Relaxed surfaces of WB (I41/amd)

Miller indices refer to the conventional cell with roughly a = 3.1 Å, c = 16.9 Å. A slab's termination, or an adsorbate's site, needn't be the most stable one. Unless it was free, the lattice is the bulk crystal's, which may come from another functional.

A (110) slab (20 B and 20 W atoms), relaxed in PBEsol:
40
Lattice="4.4124 0 0 -2.2062 8.4279 0 0 0 24.6679" pbc="T T F"
B 1.678 0.601 7.377
B -0.575 3.613 7.377
W 3.86 1.258 7.563
W 1.656 2.956 7.563
B 2.792 4.912 7.98
B 0.518 7.73 7.98
W 0.567 5.4 8.49
W -1.67 7.242 8.49
B 3.86 0.531 9.631
W 1.677 1.248 9.634
W -0.574 2.966 9.634
B 1.656 3.683 9.631
B 0.552 4.758 10.631
B -1.655 7.884 10.631
W 2.764 5.426 10.653
W 0.545 7.216 10.653
B 1.655 0.528 11.817
W 3.866 1.229 11.811
W 1.649 2.985 11.811
B -0.552 3.686 11.817
B 2.758 4.742 12.851
W 0.557 5.443 12.857
W -1.66 7.199 12.857
B 0.551 7.9 12.851
B 3.861 0.544 14.037
W 1.661 1.212 14.015
W -0.558 3.002 14.015
B 1.655 3.67 14.037
B 0.55 4.745 15.037
W 2.78 5.462 15.034
W 0.529 7.18 15.034
B -1.654 7.896 15.037
W 3.876 1.186 16.178
W 1.64 3.028 16.178
B 1.689 0.698 16.688
B -0.585 3.516 16.688
W 0.55 5.472 17.105
W -1.654 7.17 17.105
B 2.781 4.815 17.291
B 0.528 7.827 17.291
